Relaxed crystal structures

Ba5Hf4S13 (I4/mmm), relaxed in HSEsol:
{"group": "I4/mmm", "cell": {"a": 4.94, "c": 45.071}, "sites": [["Ba", "2a", 0, 0, 0], ["Ba", "4e", 0, 0, 0.107], ["Ba", "4e", 0, 0, 0.2107], ["Hf", "4e", 0, 0, 0.3335], ["Hf", "4e", 0, 0, 0.4447], ["S", "2b", 0, 0, 0.5], ["S", "4e", 0, 0, 0.279], ["S", "4e", 0, 0, 0.3901], ["S", "8g", 0, 0.5, 0.0546], ["S", "8g", 0, 0.5, 0.1633]]}

BaHfN2 (P4/nmm), relaxed in HSEsol:
{"group": "P4/nmm", "origin": 2, "cell": {"a": 4.094, "c": 8.329}, "sites": [["Ba", "2c", 0.25, 0.25, 0.8495], ["Hf", "2c", 0.25, 0.25, 0.4136], ["N", "2b", 0.75, 0.25, 0.5], ["N", "2c", 0.25, 0.25, 0.1773]]}

BaHfP2 (I-42d), relaxed in HSEsol:
{"group": "I-42d", "cell": {"a": 7.27, "c": 8.77}, "sites": [["Hf", "4a", 0, 0, 0], ["Ba", "4b", 0, 0, 0.5], ["P", "8d", 0.1769, 0.25, 0.125]]}

BaPbHf2S6 (Pmn21), relaxed in HSEsol:
{"group": "Pmn2_1", "cell": {"a": 9.734, "b": 7.026, "c": 6.787}, "sites": [["Ba", "2a", 0, 0.8047, 0.992], ["Pb", "2a", 0, 0.3222, 0.5284], ["Hf", "4b", 0.2512, 0.7509, 0.5047], ["S", "2a", 0, 0.2367, 0.11], ["S", "2a", 0, 0.7387, 0.4403], ["S", "4b", 0.2028, 0.0544, 0.6999], ["S", "4b", 0.2895, 0.4626, 0.2957]]}

Tl2BaHfTe4 (I-42m), relaxed in HSEsol:
{"group": "I-42m", "cell": {"a": 8.224, "c": 8.376}, "sites": [["Hf", "2a", 0, 0, 0], ["Ba", "2b", 0, 0, 0.5], ["Tl", "4c", 0, 0.5, 0], ["Te", "8i", 0.1933, 0.1933, 0.1817]]}

BaHf2SnS6 (Pmn21), relaxed in HSEsol:
{"group": "Pmn2_1", "cell": {"a": 3.757, "b": 8.677, "c": 13.993}, "sites": [["Ba", "2a", 0, 0.2048, 0.825], ["Sn", "2a", 0, 0.7176, 0.7042], ["Hf", "2a", 0, 0.9281, 0.0561], ["Hf", "2a", 0, 0.4134, 0.4473], ["S", "2a", 0, 0.0411, 0.2171], ["S", "2a", 0, 0.5074, 0.2827], ["S", "2a", 0, 0.9029, 0.4966], ["S", "2a", 0, 0.4283, 0.0077], ["S", "2a", 0, 0.7808, 0.8957], ["S", "2a", 0, 0.2565, 0.6045]]}

BaLaHfIrS6 (P21), relaxed in HSEsol:
{"group": "P2_1", "cell": {"a": 6.571, "b": 6.828, "c": 9.535, "beta": 89.43}, "sites": [["Ba", "2a", 0.7277, 0.035, -0.0005], ["La", "2a", 0.7711, 0.8868, 0.5027], ["Hf", "2a", 0.2522, -0.027, 0.7563], ["Ir", "2a", 0.2483, -0.0293, 0.2562], ["S", "2a", 0.1891, 0.9801, 0.0083], ["S", "2a", 0.3403, -0.0213, 0.4935], ["S", "2a", 0.4514, 0.2813, 0.7695], ["S", "2a", 0.0468, 0.6651, 0.6963], ["S", "2a", 0.9423, 0.178, 0.6968], ["S", "2a", 0.566, 0.7665, 0.7732]]}

BaPbHf2S6 (P21/m), relaxed in HSEsol:
{"group": "P2_1/m", "cell": {"a": 7.003, "b": 9.8, "c": 6.765, "beta": 90.13}, "sites": [["Ba", "2e", 0.0618, 0.25, 0.9837], ["Pb", "2e", 0.5632, 0.25, 0.5099], ["Hf", "2c", 0, 0, 0.5], ["Hf", "2b", 0.5, 0, 0], ["S", "2e", 0.5027, 0.25, 0.0929], ["S", "2e", 0.975, 0.25, 0.4299], ["S", "4f", 0.304, 0.0473, 0.6941], ["S", "4f", 0.7969, 0.0331, 0.7999]]}

BaBiScHfS6 (Pc), relaxed in HSEsol:
{"group": "Pn", "cell": {"a": 9.639, "b": 7.065, "c": 6.769, "beta": 89.86}, "sites": [["Ba", "2a", 0, 0.8058, 0.99], ["Bi", "2a", -0.0024, 0.3429, 0.5553], ["Hf", "2a", 0.252, 0.7583, 0.5077], ["Sc", "2a", 0.7467, 0.7567, 0.5074], ["S", "2a", 0.9966, 0.2348, 0.1339], ["S", "2a", 0.0003, 0.7193, 0.4295], ["S", "2a", 0.1939, 0.057, 0.6913], ["S", "2a", 0.8056, 0.0609, 0.6959], ["S", "2a", 0.3038, 0.4777, 0.2812], ["S", "2a", 0.6962, 0.4775, 0.2776]]}

BaScHfSbS6 (Pc), relaxed in HSEsol:
{"group": "Pn", "cell": {"a": 9.644, "b": 7.084, "c": 6.921, "beta": 89.74}, "sites": [["Ba", "2a", 0, 0.8011, 0.99], ["Sb", "2a", -0.0029, 0.3807, 0.5719], ["Hf", "2a", 0.2571, 0.7724, 0.5046], ["Sc", "2a", 0.7428, 0.7649, 0.5041], ["S", "2a", 0.9964, 0.2454, 0.11], ["S", "2a", 0, 0.7069, 0.4236], ["S", "2a", 0.1971, 0.0427, 0.7061], ["S", "2a", 0.7981, 0.0461, 0.7089], ["S", "2a", 0.3053, 0.4833, 0.2678], ["S", "2a", 0.6924, 0.484, 0.2621]]}

BaScHfSbSe6 (Pc), relaxed in HSEsol:
{"group": "Pn", "cell": {"a": 10.105, "b": 7.468, "c": 7.042, "beta": 89.84}, "sites": [["Ba", "2a", 0, 0.8223, 0.99], ["Sb", "2a", 0.9966, 0.392, 0.5872], ["Hf", "2a", 0.2576, 0.7727, 0.5164], ["Sc", "2a", 0.7419, 0.764, 0.5163], ["Se", "2a", 0.9962, 0.24, 0.1378], ["Se", "2a", -0.0002, 0.7173, 0.4329], ["Se", "2a", 0.1947, 0.0591, 0.699], ["Se", "2a", 0.8016, 0.0623, 0.7008], ["Se", "2a", 0.3052, 0.4721, 0.2961], ["Se", "2a", 0.6922, 0.4715, 0.2899]]}

BaPbHf2Se2S4 (Pmn21), relaxed in HSEsol:
{"group": "Pmn2_1", "cell": {"a": 9.756, "b": 7.205, "c": 6.879}, "sites": [["Ba", "2a", 0, 0.8121, 0.992], ["Pb", "2a", 0, 0.3225, 0.507], ["Hf", "4b", 0.2507, 0.7366, 0.502], ["S", "2a", 0, 0.2383, 0.1049], ["S", "2a", 0, 0.7346, 0.4368], ["Se", "4b", 0.2, 0.0598, 0.6884], ["S", "4b", 0.289, 0.4562, 0.2999]]}
